Relaxed structures from a DFT study of Al(CH3CH(CH2)CH3)F2 adsorbed on Al/Rh-terminated RhAl(110)

They can include metastable forms and reference structures, such as a clean host or a free molecule. Learned potentials proposed many of the starting structures, and made any amorphous part.

A slab (Al33C4F2H9Rh32), relaxed in rev-vdW-DF2 with the first 32 atoms held:
80
Lattice="10.3569 0 0 -3.4523 9.7646 0 0 0 25" pbc="T T F"
Rh 0.863 1.221 6
Al 3.452 1.221 6
Rh 6.042 1.221 6
Al 8.631 1.221 6
Al 0 3.662 6
Rh 2.589 3.662 6
Al 5.178 3.662 6
Rh 7.768 3.662 6
Rh -0.863 6.103 6
Al 1.726 6.103 6
Rh 4.315 6.103 6
Al 6.905 6.103 6
Al -1.726 8.544 6
Rh 0.863 8.544 6
Al 3.452 8.544 6
Rh 6.042 8.544 6
Al 0 0 8.114
Rh 2.589 0 8.114
Al 5.178 0 8.114
Rh 7.768 0 8.114
Rh -0.863 2.441 8.114
Al 1.726 2.441 8.114
Rh 4.315 2.441 8.114
Al 6.905 2.441 8.114
Al -1.726 4.882 8.114
Rh 0.863 4.882 8.114
Al 3.452 4.882 8.114
Rh 6.042 4.882 8.114
Rh -2.589 7.324 8.114
Al 0 7.324 8.114
Rh 2.589 7.324 8.114
Al 5.179 7.324 8.114
Rh 0.868 1.218 10.17
Al 3.465 1.226 10.24
Rh 6.04 1.216 10.202
Al 8.634 1.227 10.235
Al -0.003 3.657 10.236
Rh 2.588 3.662 10.18
Al 5.18 3.661 10.243
Rh 7.761 3.667 10.185
Rh -0.86 6.106 10.204
Al 1.721 6.107 10.239
Rh 4.326 6.096 10.177
Al 6.907 6.102 10.244
Al -1.726 8.531 10.242
Rh 0.858 8.548 10.212
Al 3.446 8.548 10.239
Rh 6.041 8.545 10.18
Rh 7.783 0.007 12.234
Rh -0.862 2.442 12.238
Rh 4.314 2.448 12.241
Rh 0.86 4.865 12.235
Rh 2.601 7.315 12.215
Rh 7.758 7.324 12.244
Rh 2.575 0.013 12.264
Rh 6.037 4.885 12.254
Al 0.023 0.017 12.431
Al 1.721 2.415 12.449
Al 6.909 2.444 12.429
Al 3.447 4.878 12.414
Al 8.629 4.876 12.43
Al 5.178 7.328 12.413
Al 5.203 0.008 12.645
Al 0.002 7.299 12.64
F -0.033 7.54 14.52
F 1.511 9.716 14.528
Al -0.296 9.363 14.636
H 0.272 1.007 15.127
H 7.446 8.179 15.373
C 0.247 1.05 16.231
C 2.575 0.07 16.454
H 9.548 0.972 16.535
H 0.616 2.046 16.523
C -2.915 8.322 16.471
H 2.934 1.094 16.666
H 6.402 8.2 16.81
C -2.359 9.699 16.843
H -2.314 7.51 16.909
H -0.262 9.165 17.089
H 1.017 0.035 17.944

A slab (Al33C4F2H9Rh32), relaxed in rev-vdW-DF2 with the first 32 atoms held:
80
Lattice="10.3569 0 0 -3.4523 9.7646 0 0 0 25" pbc="T T F"
Rh 0.863 1.221 6
Al 3.452 1.221 6
Rh 6.042 1.221 6
Al 8.631 1.221 6
Al 0 3.662 6
Rh 2.589 3.662 6
Al 5.178 3.662 6
Rh 7.768 3.662 6
Rh -0.863 6.103 6
Al 1.726 6.103 6
Rh 4.315 6.103 6
Al 6.905 6.103 6
Al -1.726 8.544 6
Rh 0.863 8.544 6
Al 3.452 8.544 6
Rh 6.042 8.544 6
Al 0 0 8.114
Rh 2.589 0 8.114
Al 5.178 0 8.114
Rh 7.768 0 8.114
Rh -0.863 2.441 8.114
Al 1.726 2.441 8.114
Rh 4.315 2.441 8.114
Al 6.905 2.441 8.114
Al -1.726 4.882 8.114
Rh 0.863 4.882 8.114
Al 3.452 4.882 8.114
Rh 6.042 4.882 8.114
Rh -2.589 7.324 8.114
Al 0 7.324 8.114
Rh 2.589 7.324 8.114
Al 5.179 7.324 8.114
Rh 0.862 1.221 10.181
Al 3.454 1.219 10.243
Rh 6.035 1.225 10.187
Al 8.627 1.215 10.237
Al -0.005 3.667 10.241
Rh 2.599 3.655 10.178
Al 5.18 3.66 10.245
Rh 7.771 3.664 10.205
Rh -0.867 6.105 10.206
Al 1.719 6.108 10.242
Rh 4.314 6.105 10.183
Al 6.902 6.087 10.235
Rh 0.862 8.54 10.202
Al 3.455 8.549 10.239
Rh 6.044 8.543 10.169
Al -1.711 8.552 10.235
Rh 2.588 0.005 12.24
Rh 7.767 0.001 12.242
Rh 9.492 2.423 12.236
Rh 0.873 4.879 12.22
Rh 6.035 4.886 12.245
Rh 2.599 7.33 12.241
Rh 7.758 7.329 12.244
Rh 4.31 2.443 12.255
Al 5.181 -0.001 12.433
Al 1.72 2.438 12.413
Al 6.903 2.436 12.428
Al 3.451 4.889 12.411
Al 5.203 7.346 12.445
Al 6.898 9.733 12.445
Al 8.639 4.854 12.641
Al 0.021 7.332 12.674
F -1.77 5.095 14.535
Al -2.063 6.906 14.61
F -0.274 7.296 14.574
H 5.846 5.314 15.215
H 5.45 7.785 15.168
H 4.309 5.719 16.012
C 5.402 5.841 16.08
C 5.796 7.318 16.118
C 7.323 7.49 16.21
H -2.783 8.555 16.371
H 5.747 5.324 16.991
H 7.704 6.947 17.096
H 3.975 7.948 17.15
C 5.067 8.048 17.25
H 5.314 9.12 17.253
H 5.359 7.631 18.228

A slab (Al33C4F2H9Rh32), relaxed in rev-vdW-DF2 with the first 32 atoms held:
80
Lattice="10.3569 0 0 -3.4523 9.7646 0 0 0 25" pbc="T T F"
Rh 0.863 1.221 6
Al 3.452 1.221 6
Rh 6.042 1.221 6
Al 8.631 1.221 6
Al 0 3.662 6
Rh 2.589 3.662 6
Al 5.178 3.662 6
Rh 7.768 3.662 6
Rh -0.863 6.103 6
Al 1.726 6.103 6
Rh 4.315 6.103 6
Al 6.905 6.103 6
Al -1.726 8.544 6
Rh 0.863 8.544 6
Al 3.452 8.544 6
Rh 6.042 8.544 6
Al 0 0 8.114
Rh 2.589 0 8.114
Al 5.178 0 8.114
Rh 7.768 0 8.114
Rh -0.863 2.441 8.114
Al 1.726 2.441 8.114
Rh 4.315 2.441 8.114
Al 6.905 2.441 8.114
Al -1.726 4.882 8.114
Rh 0.863 4.882 8.114
Al 3.452 4.882 8.114
Rh 6.042 4.882 8.114
Rh -2.589 7.324 8.114
Al 0 7.324 8.114
Rh 2.589 7.324 8.114
Al 5.179 7.324 8.114
Rh 0.857 1.221 10.194
Al 3.457 1.226 10.23
Rh 6.039 1.227 10.185
Al 0.004 3.668 10.247
Rh 2.596 3.662 10.185
Rh 7.766 3.66 10.195
Rh -0.866 6.107 10.172
Rh 4.314 6.101 10.197
Al 6.884 6.076 10.211
Rh 0.866 8.537 10.193
Al 3.456 8.548 10.249
Rh 6.045 8.543 10.174
Al -1.718 8.556 10.236
Al 8.639 1.212 10.251
Al 5.178 3.662 10.254
Al 1.716 6.109 10.252
Rh 2.601 0.012 12.208
Rh 0.86 4.907 12.25
Rh 7.754 7.306 12.21
Rh 7.789 0.005 12.25
Rh -0.854 2.433 12.252
Rh 4.314 2.439 12.253
Rh 6.048 4.887 12.266
Rh 2.576 7.33 12.258
Al 6.913 2.434 12.416
Al 1.716 2.454 12.412
Al -1.697 4.912 12.412
Al 3.445 4.89 12.419
Al 5.194 7.359 12.426
Al 1.74 9.757 12.417
Al -3.448 9.752 12.749
Al -0.02 7.322 12.769
Al -2.343 7.704 14.609
F -0.492 7.667 14.614
F -2.953 9.454 14.588
H 6.3 4.978 14.703
H -1.48 4.867 15.231
C 6.131 4.869 15.799
H 6.034 3.791 16.003
H 5.168 5.353 16.025
C 8.604 4.785 16.3
C 7.38 7.014 16.343
H 8.548 3.711 16.535
H 6.397 7.487 16.528
C 7.281 5.497 16.589
H -0.924 5.223 16.877
H -2.288 7.462 17.086
H 7.054 5.337 17.662

A slab (Al33C4F2H9Rh32), relaxed in rev-vdW-DF2 with the first 32 atoms held:
80
Lattice="10.3569 0 0 -3.4523 9.7646 0 0 0 25" pbc="T T F"
Rh 0.863 1.221 6
Al 3.452 1.221 6
Rh 6.042 1.221 6
Al 8.631 1.221 6
Al 0 3.662 6
Rh 2.589 3.662 6
Al 5.178 3.662 6
Rh 7.768 3.662 6
Rh -0.863 6.103 6
Al 1.726 6.103 6
Rh 4.315 6.103 6
Al 6.905 6.103 6
Al -1.726 8.544 6
Rh 0.863 8.544 6
Al 3.452 8.544 6
Rh 6.042 8.544 6
Al 0 0 8.114
Rh 2.589 0 8.114
Al 5.178 0 8.114
Rh 7.768 0 8.114
Rh -0.863 2.441 8.114
Al 1.726 2.441 8.114
Rh 4.315 2.441 8.114
Al 6.905 2.441 8.114
Al -1.726 4.882 8.114
Rh 0.863 4.882 8.114
Al 3.452 4.882 8.114
Rh 6.042 4.882 8.114
Rh -2.589 7.324 8.114
Al 0 7.324 8.114
Rh 2.589 7.324 8.114
Al 5.179 7.324 8.114
Rh 0.861 1.216 10.204
Al 3.456 1.226 10.236
Rh 6.045 1.217 10.169
Al 8.643 1.225 10.241
Al 0.002 3.66 10.244
Rh 2.582 3.667 10.185
Al 5.173 3.657 10.235
Rh 7.767 3.662 10.18
Rh -0.853 6.095 10.177
Al 1.728 6.102 10.243
Rh 4.319 6.106 10.202
Al 6.899 6.108 10.239
Al -1.732 8.548 10.239
Rh 0.863 8.545 10.18
Al 3.451 8.53 10.24
Rh 6.036 8.547 10.212
Rh 2.605 0.008 12.235
Rh 4.314 2.44 12.239
Rh 9.49 2.45 12.243
Rh 6.04 4.866 12.234
Rh -2.578 7.315 12.216
Rh 2.582 7.322 12.241
Rh 7.75 0.009 12.263
Rh 0.859 4.885 12.254
Al 5.201 0.014 12.448
Al 1.731 2.445 12.429
Al 6.896 2.414 12.43
Al 3.451 4.877 12.429
Al 8.626 4.881 12.413
Al 0.002 7.33 12.414
Al 0.023 0.006 12.639
Al 5.178 7.298 12.647
F 5.149 7.545 14.529
F 6.688 9.725 14.519
Al 4.881 9.367 14.634
H 6.044 1.856 15.114
H 8.583 2.459 15.337
C 6.002 1.88 16.217
C 8.453 2.428 16.436
C 7.696 0.006 16.45
H 5.185 1.208 16.523
H 5.731 2.906 16.51
H 3.394 9.098 16.669
C 7.338 1.455 16.826
H 8.228 3.455 16.765
H 9.421 2.133 16.871
H 5.079 9.416 17.087
H 7.225 1.506 17.927

A slab (Al33C4F2H9Rh32), relaxed in rev-vdW-DF2 with the first 32 atoms held:
80
Lattice="10.3569 0 0 -3.4523 9.7646 0 0 0 25" pbc="T T F"
Rh 0.863 1.221 6
Al 3.452 1.221 6
Rh 6.042 1.221 6
Al 8.631 1.221 6
Al 0 3.662 6
Rh 2.589 3.662 6
Al 5.178 3.662 6
Rh 7.768 3.662 6
Rh -0.863 6.103 6
Al 1.726 6.103 6
Rh 4.315 6.103 6
Al 6.905 6.103 6
Al -1.726 8.544 6
Rh 0.863 8.544 6
Al 3.452 8.544 6
Rh 6.042 8.544 6
Al 0 0 8.114
Rh 2.589 0 8.114
Al 5.178 0 8.114
Rh 7.768 0 8.114
Rh -0.863 2.441 8.114
Al 1.726 2.441 8.114
Rh 4.315 2.441 8.114
Al 6.905 2.441 8.114
Al -1.726 4.882 8.114
Rh 0.863 4.882 8.114
Al 3.452 4.882 8.114
Rh 6.042 4.882 8.114
Rh -2.589 7.324 8.114
Al 0 7.324 8.114
Rh 2.589 7.324 8.114
Al 5.179 7.324 8.114
Rh 0.867 1.223 10.202
Al 3.446 1.225 10.24
Rh 6.052 1.214 10.177
Al 8.633 1.22 10.243
Al -0.001 3.647 10.238
Rh 2.585 3.665 10.21
Al 5.173 3.665 10.24
Rh 7.767 3.663 10.18
Rh -0.86 6.1 10.169
Al 1.739 6.109 10.239
Rh 4.313 6.099 10.206
Al 6.91 6.109 10.236
Al -1.73 8.54 10.238
Rh 0.862 8.544 10.182
Al 3.454 8.543 10.245
Rh 6.035 8.549 10.186
Rh 4.325 2.432 12.216
Rh 9.488 2.442 12.241
Rh 6.061 4.891 12.234
Rh -2.59 7.325 12.241
Rh 2.585 7.332 12.246
Rh -0.866 9.751 12.238
Rh 7.764 0.005 12.254
Rh 0.85 4.892 12.255
Al 5.173 0.001 12.409
Al 6.908 2.449 12.412
Al -0.016 7.295 12.439
Al 5.186 7.33 12.427
Al -3.451 9.762 12.433
Al -1.7 4.9 12.453
Al 3.481 4.885 12.625
Al 1.724 2.417 12.663
F 3.261 4.84 14.513
F 1.682 2.692 14.554
Al 1.452 4.515 14.621
H 2.067 7.342 15.106
H 0.559 7.896 15.878
C 1.587 7.545 16.082
H -0.288 5.476 16.215
C 0.763 5.156 16.344
H 2.139 8.377 16.547
H 0.732 4.291 17.033
C 1.569 6.306 16.982
H 2.615 5.97 17.111
H -0.022 7.017 18.286
C 1.019 6.663 18.367
H 1.611 7.459 18.842
H 1.025 5.788 19.034
